Relaxed structures from a DFT study of interstitial H in amorphous In-Ga-Zn oxide (In:Ga:Zn = 2:3:1)

They can include metastable forms and reference structures, such as a clean host or a free molecule. Learned potentials proposed many of the starting structures, and made any amorphous part.

A periodic cell (Ga36HIn24O102Zn12, charge -1), relaxed in HSE06:
175
Lattice="12.9819 0 0 0 12.9819 0 0 0 12.9819" pbc="T T T"
O 5.289 1.385 0.049
O 0.586 9.2 0.095
Ga 2.958 3.123 0.575
O 6.975 4.016 0.693
Ga 8.508 5.006 0.701
O 9.888 3.793 0.812
O 7.001 11.118 0.816
O 3.728 9.013 0.938
Ga 8.78 10.752 0.929
O 1.824 11.707 0.855
In 1.158 0.704 1.015
Ga 0.43 5.99 0.998
O 6.63 7.901 0.956
O 9.428 9.014 1.042
O 12.8 2.211 1.078
O 1.783 4.508 1.182
O 11.847 7.215 1.18
In 11.616 9.24 1.167
In 6.618 0.165 1.312
Ga 3.268 5.703 1.441
In 3.774 11.078 1.392
O 4.268 4.085 1.532
Zn 1.801 8.907 1.557
O 10.348 0.895 1.822
O 2.788 1.774 1.929
O 1.759 7.021 1.928
Ga 8.206 7.894 1.889
Ga 5.093 8.16 1.924
O 8.819 6.147 2.146
Ga 9.933 2.65 2.245
Ga 5.915 3.864 2.203
O 4.822 12.578 2.273
Ga 12.967 3.316 2.447
O 12.571 5.109 2.436
O 9.717 11.155 2.52
O 4.404 6.63 2.607
In 10.867 6.245 2.702
O 12.807 9.854 2.854
O 7.938 0.335 3.009
Ga 4.146 1.164 2.958
O 5.75 2.143 2.996
O 0.844 0.01 3.117
O 5.326 9.406 3.233
O 2.662 10.378 3.156
Ga 9.717 12.835 3.23
O 8.427 3.047 3.277
O 11.306 3.032 3.414
Ga 1.005 11.203 3.419
O 8.039 8.595 3.543
O 6.401 4.939 3.589
Zn 1.796 7.083 3.897
O 10.862 7.925 3.942
O 0.995 2.888 3.969
Zn 9.412 9.855 3.996
Ga 7.154 1.573 4.125
Ga 8.126 4.619 4.245
Ga 1.486 1.172 4.408
O 2.616 5.406 4.415
O 9.95 5.288 4.489
Ga 12.215 9.124 4.538
Ga 3.913 9.803 4.495
O 3.349 0.99 4.618
In 4.667 6.068 4.634
Ga 6.66 9.122 4.678
O 10.408 0.154 4.907
O 3.329 8.059 4.87
O 6.178 0.186 5.029
Ga 11.249 3.988 4.97
Ga 1.409 4.279 5.133
O 0.547 8.003 5.085
O 10.857 10.197 5.246
O 0.516 11.041 5.22
O 6.091 7.466 5.351
Zn 10.13 7.053 5.526
O 5.438 10.297 5.545
O 7.996 10.363 5.491
O 12.699 4.943 5.604
O 7.663 2.33 5.742
Zn 11.883 12.065 5.745
O 0.791 0.572 6.013
O 7.646 4.963 5.986
O 2.957 10.548 6.143
Ga 6.996 11.848 6.063
O 10.758 2.883 6.297
In 4.663 0.756 6.35
O 4.954 4.88 6.391
In 9.367 1.279 6.457
In 2.058 8.522 6.474
Ga 1.712 11.922 6.532
O 2.067 3.446 6.601
Ga 7.084 6.62 6.62
O 8.638 7.582 6.637
Ga 6.558 3.624 6.797
In 9.684 10.62 7.034
O 8.565 12.419 7.014
O 11.115 7.213 7.228
O 2.967 0.265 7.443
O 5.301 2.378 7.417
O 1.863 6.327 7.361
In 12.758 6.073 7.547
In 4.722 10.233 7.539
O 5.761 12.18 7.46
O 11.597 11.266 7.593
In 3.345 4.801 7.698
In 1.483 1.851 7.756
O 3.689 8.407 8.027
Ga 11.285 3.004 8.065
O 0.77 8.831 8.063
Ga 9.596 7.595 8.225
O 6.494 6.324 8.291
O 1.249 11.656 8.31
O 7.506 3.665 8.407
O 6.347 9.266 8.436
O 12.505 1.715 8.462
O 9.793 1.939 8.473
Ga 12.91 10.4 8.585
O 11.966 4.54 8.706
O 9.435 9.383 8.703
O 2.996 3.249 9.055
In 2.166 7.495 9.205
Zn 4.849 2.523 9.313
In 5.311 7.678 9.319
O 4.013 11.155 9.267
Ga 2.68 12.542 9.287
Zn 5.9 12.615 9.347
Ga 8.375 2.438 9.451
O 3.73 6.055 9.637
O 9.13 6.506 9.619
Zn 7.677 9.837 9.631
O 0.278 6.62 9.69
O 1.674 1.128 9.808
In 7.383 5.197 9.844
O 4.38 0.716 9.997
H 10.025 11.524 10.063
O 7.356 1.102 10.155
O 12.609 10.079 10.406
In 12.63 1.439 10.543
O 5.682 3.807 10.606
O 6.983 11.564 10.575
Ga 2.252 2.8 10.733
Ga 12.779 5.065 10.685
O 0.495 3.377 10.861
O 2.312 8.75 10.923
Ga 3.59 10.32 10.857
O 8.443 3.569 10.961
O 6.07 6.427 10.97
In 10.363 10.116 11.041
O 2.314 11.732 11.039
O 4.97 9.025 11.089
Ga 4.457 5.228 11.244
Ga 10.047 6.553 11.242
In 0.108 8.068 11.349
O 10.721 1.576 11.411
O 11.069 5.046 11.367
O 10.96 8.136 11.389
Ga 8.013 12.841 11.426
O 8.024 9.237 11.453
O 3.328 3.846 11.812
Zn 10.244 3.367 11.884
In 3.881 0.294 11.969
In 6.703 2.63 12.054
Zn 7.181 7.597 12.05
Zn 6.342 10.339 12.054
In 0.595 11.109 12.111
O 12.859 0.104 12.192
O 0.524 6.159 12.159
Zn 3.661 8.011 12.188
O 8.615 6.235 12.347
O 2.354 1.644 12.379
O 4.518 11.318 12.377
O 9.257 11.855 12.435
O 7.892 1.056 12.843
O 3.929 6.271 12.752
In 10.893 0.132 12.94
O 11.482 10.876 12.895

A periodic cell (Ga36HIn24O102Zn12, charge -1), relaxed in r2SCAN:
175
Lattice="12.9819 0 0 0 12.9819 0 0 0 12.9819" pbc="T T T"
O 10.479 10.822 0.126
O 0.34 9.37 0.218
Ga 2.903 3.096 0.643
O 7.002 3.863 0.672
O 7.246 11.03 0.662
O 9.929 3.712 0.839
Ga 8.521 4.882 0.766
O 1.888 11.741 0.827
O 3.63 9.002 0.907
In 1.06 0.684 1.036
O 6.582 7.818 1.006
O 12.881 2.331 1.052
Ga 0.398 6.03 1.066
Ga 8.874 10.427 1.11
In 6.788 0.036 1.152
O 1.758 4.505 1.244
O 11.815 7.204 1.23
O 9.353 8.658 1.226
In 11.457 9.229 1.319
In 3.814 11.036 1.435
Ga 3.245 5.687 1.482
O 4.246 4.053 1.556
Zn 1.702 8.964 1.57
O 10.381 0.806 1.696
O 1.723 7.08 1.946
Ga 5.005 8.142 1.892
O 2.808 1.698 1.99
Ga 8.062 7.67 2.092
Ga 5.912 3.82 2.188
O 4.944 12.557 2.158
Ga 10.015 2.553 2.281
O 8.747 5.923 2.327
Ga 0.055 3.39 2.463
O 12.615 5.179 2.566
O 4.354 6.632 2.627
O 9.636 10.945 2.734
In 10.866 6.288 2.813
O 7.934 0.371 2.859
Ga 4.27 1.106 2.92
O 12.656 9.921 2.943
O 0.755 0.051 3.147
O 5.784 2.162 3.063
O 5.187 9.467 3.136
O 2.523 10.377 3.134
Ga 9.665 12.733 3.069
O 8.482 3.052 3.277
O 11.378 3.03 3.427
O 6.381 4.966 3.521
Ga 0.899 11.23 3.459
O 7.928 8.405 3.71
Zn 1.689 7.112 3.922
O 1.076 2.929 3.968
O 10.793 8.002 4.028
Ga 7.261 1.585 4.119
Ga 8.16 4.722 4.122
Ga 1.65 1.23 4.316
Zn 9.29 9.748 4.341
O 2.579 5.444 4.392
Ga 3.726 9.774 4.479
O 10.344 0.358 4.621
O 3.456 0.872 4.575
O 10.008 5.326 4.574
In 4.647 6.038 4.638
Ga 6.476 9.165 4.645
Ga 12.121 9.245 4.702
O 3.215 8.039 4.873
Ga 11.273 3.992 4.997
O 6.321 0.191 5.056
O 0.462 8.063 5.146
Ga 1.42 4.313 5.17
O 0.314 11.19 5.238
O 7.725 10.403 5.285
Zn 12.07 12.787 5.278
O 5.958 7.501 5.422
O 5.174 10.259 5.493
Zn 10.098 7.102 5.63
O 10.763 10.156 5.553
O 12.719 4.959 5.663
O 7.785 2.303 5.774
O 0.883 0.683 5.931
O 7.628 5.017 5.888
Ga 7.163 11.884 6.145
O 2.745 10.52 6.183
In 4.72 0.701 6.329
O 10.848 2.881 6.334
O 4.964 4.827 6.369
In 9.511 1.183 6.485
O 2.152 3.473 6.597
Ga 7.054 6.651 6.613
In 1.998 8.471 6.551
Ga 1.582 11.935 6.572
Ga 6.637 3.6 6.73
O 8.604 7.621 6.758
O 8.711 12.286 7.103
O 11.305 12.971 7.077
O 11.098 7.252 7.327
O 5.381 2.337 7.405
O 1.852 6.323 7.423
O 5.773 12.116 7.422
O 2.957 0.237 7.462
In 4.657 10.188 7.485
In 10.452 10.987 7.484
In 12.737 6.086 7.604
H 11.874 0.485 7.721
In 3.4 4.83 7.734
In 1.578 1.91 7.787
Ga 11.324 3.025 8.109
O 3.649 8.38 8.084
O 0.792 8.832 8.22
O 7.577 3.748 8.346
O 6.426 6.285 8.277
Ga 9.589 7.693 8.321
O 6.3 9.21 8.361
O 1.065 11.72 8.363
O 12.587 1.738 8.5
O 9.861 1.949 8.529
Ga 12.773 10.326 8.688
O 11.997 4.543 8.796
O 9.498 9.474 8.96
O 3.043 3.224 9.065
O 3.981 11.135 9.24
Zn 4.93 2.497 9.286
In 2.145 7.491 9.311
In 5.293 7.655 9.335
Ga 2.628 12.526 9.279
Zn 5.716 12.52 9.3
Ga 8.415 2.514 9.383
Zn 7.615 9.828 9.505
O 3.713 6.036 9.713
O 9.102 6.552 9.699
In 7.373 5.22 9.834
O 0.247 6.647 9.768
O 1.695 1.128 9.876
O 4.359 0.722 10.017
O 7.288 1.215 10.049
O 6.925 11.509 10.416
In 12.704 1.444 10.636
O 5.716 3.8 10.587
O 12.496 10.113 10.598
Ga 12.821 5.076 10.742
Ga 2.325 2.796 10.762
O 9.815 12.044 10.801
O 0.576 3.404 10.918
Ga 3.626 10.316 10.877
Ga 8.153 12.785 10.911
O 8.493 3.581 10.956
O 6.083 6.427 11.018
O 2.252 8.818 11.04
In 10.148 9.972 11.03
O 2.376 11.759 11.045
O 4.959 8.994 11.09
Ga 4.502 5.197 11.301
Ga 10.017 6.519 11.327
O 10.812 1.718 11.35
O 8.012 9.207 11.41
O 11.124 5.084 11.457
In 0.041 8.092 11.455
O 10.917 8.091 11.514
In 6.851 2.544 11.944
Zn 10.313 3.421 11.915
O 3.389 3.798 11.88
In 3.928 0.284 12.015
Zn 6.388 10.324 11.984
Zn 7.21 7.567 12.126
In 0.698 11.135 12.084
O 0.582 6.204 12.232
Zn 3.627 7.971 12.191
O 12.677 12.941 12.302
O 2.365 1.604 12.431
O 4.594 11.291 12.384
O 8.613 6.181 12.47
O 8.255 0.638 12.598
In 10.523 0.104 12.662
O 3.935 6.254 12.795
O 5.542 1.277 12.939

A periodic cell (Ga36HIn24O102Zn12, charge -1), relaxed in HSE06:
175
Lattice="12.9819 0 0 0 12.9819 0 0 0 12.9819" pbc="T T T"
O 10.485 10.816 0.133
O 0.344 9.38 0.207
Ga 2.903 3.107 0.64
O 7.015 3.858 0.676
O 7.256 11.033 0.657
O 9.92 3.713 0.837
Ga 8.523 4.891 0.77
O 1.888 11.743 0.809
O 3.65 9.014 0.914
In 1.092 0.682 1.032
O 6.587 7.818 1.021
In 6.798 0.028 1.145
O 12.926 2.323 1.058
Ga 0.407 6.036 1.078
Ga 8.881 10.434 1.113
O 1.779 4.527 1.239
O 9.364 8.672 1.246
O 11.829 7.221 1.262
In 11.467 9.234 1.309
In 3.798 11.049 1.421
O 4.263 4.056 1.535
Ga 3.264 5.689 1.468
Zn 1.713 8.963 1.552
O 10.374 0.816 1.688
Ga 5.012 8.142 1.907
O 2.825 1.704 1.981
O 1.724 7.088 1.954
Ga 8.072 7.68 2.099
O 4.939 12.56 2.135
Ga 5.918 3.815 2.185
Ga 10.004 2.559 2.276
O 8.759 5.936 2.322
Ga 0.042 3.375 2.472
O 12.593 5.159 2.536
O 4.349 6.631 2.634
O 9.61 10.97 2.739
In 10.868 6.288 2.817
O 7.927 0.383 2.851
Ga 4.276 1.104 2.915
O 12.627 9.941 2.945
O 0.791 0.042 3.139
O 5.78 2.166 3.07
O 2.518 10.376 3.128
Ga 9.66 12.753 3.063
O 5.183 9.454 3.156
O 8.482 3.051 3.278
O 11.371 3.024 3.425
O 6.385 4.961 3.516
Ga 0.894 11.223 3.467
O 7.923 8.424 3.707
Zn 1.706 7.112 3.933
O 1.079 2.925 3.967
O 10.797 7.973 4.044
Ga 7.253 1.579 4.12
Ga 8.155 4.709 4.128
Ga 1.661 1.226 4.311
Zn 9.268 9.777 4.346
O 2.581 5.441 4.42
Ga 3.718 9.767 4.479
O 10.341 0.361 4.618
O 3.466 0.883 4.572
O 10 5.309 4.568
In 4.647 6.025 4.643
Ga 6.466 9.154 4.657
Ga 12.103 9.233 4.69
O 3.21 8.042 4.894
Ga 11.268 3.985 4.995
O 6.321 0.188 5.065
O 0.472 8.092 5.135
Ga 1.413 4.306 5.172
O 0.309 11.209 5.237
O 7.702 10.393 5.309
Zn 12.073 12.81 5.283
O 5.966 7.477 5.413
O 5.157 10.235 5.507
Zn 10.105 7.082 5.643
O 10.755 10.136 5.557
O 12.712 4.956 5.654
O 7.788 2.292 5.771
O 0.896 0.689 5.926
O 7.608 4.998 5.887
O 2.734 10.525 6.179
Ga 7.164 11.886 6.153
In 4.717 0.69 6.328
O 10.859 2.869 6.329
O 4.943 4.83 6.382
In 9.514 1.182 6.481
O 2.114 3.483 6.622
Ga 7.051 6.634 6.616
In 1.986 8.486 6.554
Ga 1.574 11.936 6.57
Ga 6.633 3.584 6.732
O 8.607 7.585 6.769
O 8.723 12.285 7.087
O 11.302 12.98 7.078
O 11.1 7.225 7.344
O 5.377 2.324 7.388
O 1.838 6.328 7.434
O 5.768 12.112 7.417
O 2.952 0.243 7.462
In 4.65 10.182 7.487
In 10.466 10.986 7.476
In 12.738 6.069 7.615
H 11.866 0.489 7.722
In 3.376 4.836 7.73
In 1.576 1.904 7.79
Ga 11.333 3.017 8.102
O 3.638 8.386 8.088
O 0.796 8.839 8.223
O 6.424 6.296 8.281
Ga 9.591 7.682 8.326
O 7.549 3.743 8.358
O 6.279 9.215 8.382
O 1.062 11.722 8.358
O 12.592 1.735 8.508
O 9.849 1.975 8.514
Ga 12.77 10.327 8.691
O 12.01 4.531 8.786
O 9.498 9.459 8.964
O 3.05 3.231 9.062
O 3.973 11.138 9.232
Zn 4.929 2.498 9.276
In 2.139 7.499 9.306
In 5.282 7.654 9.33
Ga 2.618 12.524 9.275
Zn 5.705 12.499 9.3
Ga 8.411 2.522 9.386
Zn 7.617 9.822 9.507
O 3.708 6.047 9.707
O 9.096 6.543 9.7
In 7.36 5.225 9.827
O 0.259 6.644 9.78
O 1.697 1.135 9.875
O 4.366 0.722 10.015
O 7.308 1.222 10.07
O 6.934 11.516 10.414
In 12.713 1.455 10.64
O 5.713 3.801 10.595
O 12.502 10.108 10.6
Ga 2.329 2.802 10.756
Ga 12.827 5.082 10.759
O 9.813 12.029 10.819
O 0.583 3.408 10.915
Ga 3.618 10.318 10.866
Ga 8.159 12.785 10.922
O 8.484 3.588 10.953
O 6.081 6.431 11.006
O 2.256 8.808 11.036
In 10.14 9.963 11.031
O 2.366 11.75 11.032
O 4.955 9.006 11.081
Ga 4.495 5.202 11.289
Ga 10.016 6.515 11.32
O 10.832 1.718 11.359
O 11.12 5.08 11.436
O 8.012 9.206 11.413
In 0.039 8.097 11.452
O 10.918 8.088 11.502
In 6.852 2.557 11.94
Zn 10.305 3.42 11.912
O 3.381 3.808 11.873
In 3.95 0.293 12.002
Zn 6.389 10.336 11.979
Zn 7.209 7.56 12.133
In 0.694 11.143 12.073
O 0.555 6.215 12.244
Zn 3.644 7.986 12.192
O 12.683 12.943 12.294
O 2.395 1.602 12.427
O 4.578 11.303 12.376
O 8.621 6.184 12.473
O 8.277 0.62 12.607
In 10.532 0.103 12.657
O 3.939 6.261 12.784
O 5.575 1.261 12.918

A periodic cell (Ga36In24O102Zn12), relaxed in r2SCAN:
174
Lattice="12.9819 0 0 0 12.9819 0 0 0 12.9819" pbc="T T T"
O 10.528 10.806 0.112
O 0.33 9.352 0.175
Ga 2.925 3.102 0.624
O 7.278 11.062 0.622
O 7.019 3.882 0.667
Ga 8.524 4.915 0.735
O 9.936 3.75 0.84
O 3.618 9.024 0.931
O 1.844 11.726 0.859
In 1.071 0.706 1.034
O 12.861 2.329 1.037
Ga 0.433 5.973 1.039
O 6.579 7.862 0.995
O 11.816 7.152 1.148
Ga 8.907 10.46 1.074
In 6.792 0.056 1.187
O 1.799 4.52 1.22
O 9.354 8.68 1.21
In 11.465 9.179 1.32
Ga 3.278 5.695 1.438
In 3.78 11.068 1.428
O 4.284 4.073 1.502
Zn 1.659 8.978 1.604
O 10.342 0.819 1.722
O 2.83 1.704 1.942
O 1.723 7.084 1.912
Ga 5.009 8.174 1.911
Ga 8.065 7.684 2.064
Ga 5.926 3.82 2.182
O 4.932 12.568 2.154
Ga 9.959 2.568 2.268
O 8.744 5.944 2.304
Ga 12.966 3.344 2.478
O 12.638 5.149 2.55
O 4.354 6.646 2.61
O 9.666 10.97 2.706
In 10.879 6.225 2.752
O 7.923 0.337 2.924
Ga 4.239 1.106 2.947
O 12.769 9.837 2.903
O 5.762 2.167 3.049
O 0.748 0.025 3.117
Ga 9.682 12.753 3.128
O 5.269 9.455 3.188
O 2.591 10.431 3.18
O 8.439 3.053 3.267
O 11.321 3.021 3.426
O 6.388 4.987 3.508
Ga 0.92 11.227 3.465
O 7.975 8.429 3.694
Zn 1.755 7.093 3.877
O 10.87 7.962 3.93
O 1.031 2.898 3.96
Ga 7.218 1.581 4.139
Ga 8.163 4.723 4.113
Zn 9.375 9.699 4.199
Ga 1.524 1.185 4.352
O 2.598 5.436 4.422
O 10.015 5.316 4.549
Ga 3.828 9.807 4.482
O 3.349 0.885 4.57
In 4.683 6.033 4.614
O 10.342 0.235 4.728
Ga 6.58 9.13 4.71
Ga 12.208 9.174 4.684
O 3.299 8.057 4.84
O 6.106 0.219 4.953
Ga 11.232 3.944 5.019
Ga 1.42 4.283 5.143
O 0.523 7.975 5.147
O 0.343 11.06 5.247
O 6.006 7.492 5.427
O 10.773 9.97 5.538
O 5.323 10.315 5.518
O 7.888 10.399 5.45
Zn 10.142 7.116 5.568
Zn 11.954 12.511 5.641
O 12.709 4.887 5.673
O 7.746 2.244 5.793
O 7.662 4.993 5.886
O 0.781 0.582 5.952
Ga 6.854 11.866 6.008
O 2.82 10.5 6.184
In 4.606 0.826 6.318
O 10.796 2.813 6.335
O 5 4.835 6.344
O 2.182 3.392 6.534
In 2.082 8.391 6.512
Ga 1.626 11.912 6.537
In 9.527 1.048 6.594
Ga 7.098 6.62 6.608
Ga 6.665 3.572 6.723
O 8.635 7.635 6.706
In 9.657 10.879 7.069
O 8.236 12.438 7.138
O 11.13 7.256 7.278
O 10.988 12.433 7.275
O 5.34 2.388 7.436
O 1.867 6.274 7.411
O 5.557 12.182 7.384
O 2.893 0.262 7.456
In 4.63 10.212 7.515
In 12.735 6.044 7.567
In 3.42 4.753 7.673
In 1.494 1.901 7.774
Ga 11.293 2.998 8.1
O 3.639 8.371 8.09
O 0.794 8.761 8.148
O 7.578 3.755 8.348
O 6.469 6.31 8.273
Ga 9.627 7.696 8.268
O 6.301 9.233 8.342
O 1.094 11.731 8.335
O 12.563 1.761 8.488
O 9.847 1.921 8.569
O 11.943 4.547 8.78
O 9.537 9.548 8.81
Ga 0.327 10.26 8.952
O 2.995 3.219 9.056
O 3.936 11.131 9.249
Zn 5.821 12.641 9.219
Zn 4.886 2.534 9.319
In 2.172 7.374 9.308
In 5.307 7.656 9.321
Ga 2.713 12.608 9.305
Ga 8.396 2.513 9.385
Zn 7.598 9.842 9.507
O 3.759 6 9.674
O 0.239 6.637 9.74
O 9.104 6.614 9.668
In 7.386 5.231 9.83
O 1.668 1.117 9.873
O 4.351 0.711 10.002
O 7.258 1.213 10.051
O 6.909 11.535 10.393
In 12.64 1.409 10.569
O 5.718 3.808 10.596
O 12.486 10.157 10.55
Ga 12.782 5.044 10.687
Ga 2.27 2.792 10.758
O 9.792 12.054 10.844
O 0.521 3.375 10.908
Ga 3.606 10.33 10.877
Ga 8.137 12.799 10.943
O 8.488 3.594 10.951
O 6.094 6.447 11.001
O 2.211 8.778 10.981
In 10.131 10.005 11.003
O 2.31 11.72 11.025
O 4.944 9.012 11.087
Ga 4.5 5.192 11.286
Ga 10.015 6.554 11.296
O 10.784 1.725 11.367
O 11.102 5.111 11.436
O 10.931 8.13 11.427
O 8.029 9.226 11.359
In 0.051 8.02 11.489
O 3.369 3.796 11.849
Zn 10.32 3.439 11.911
In 3.954 0.316 12.023
In 6.861 2.563 11.958
Zn 6.372 10.362 11.968
Zn 7.196 7.593 12.113
In 0.666 11.159 12.141
O 0.598 6.138 12.198
Zn 3.613 8.008 12.2
O 12.656 12.956 12.296
O 2.364 1.595 12.41
O 8.615 6.223 12.447
O 4.566 11.311 12.376
O 8.246 0.673 12.616
In 10.521 0.128 12.69
O 3.935 6.276 12.751
O 5.557 1.289 12.945
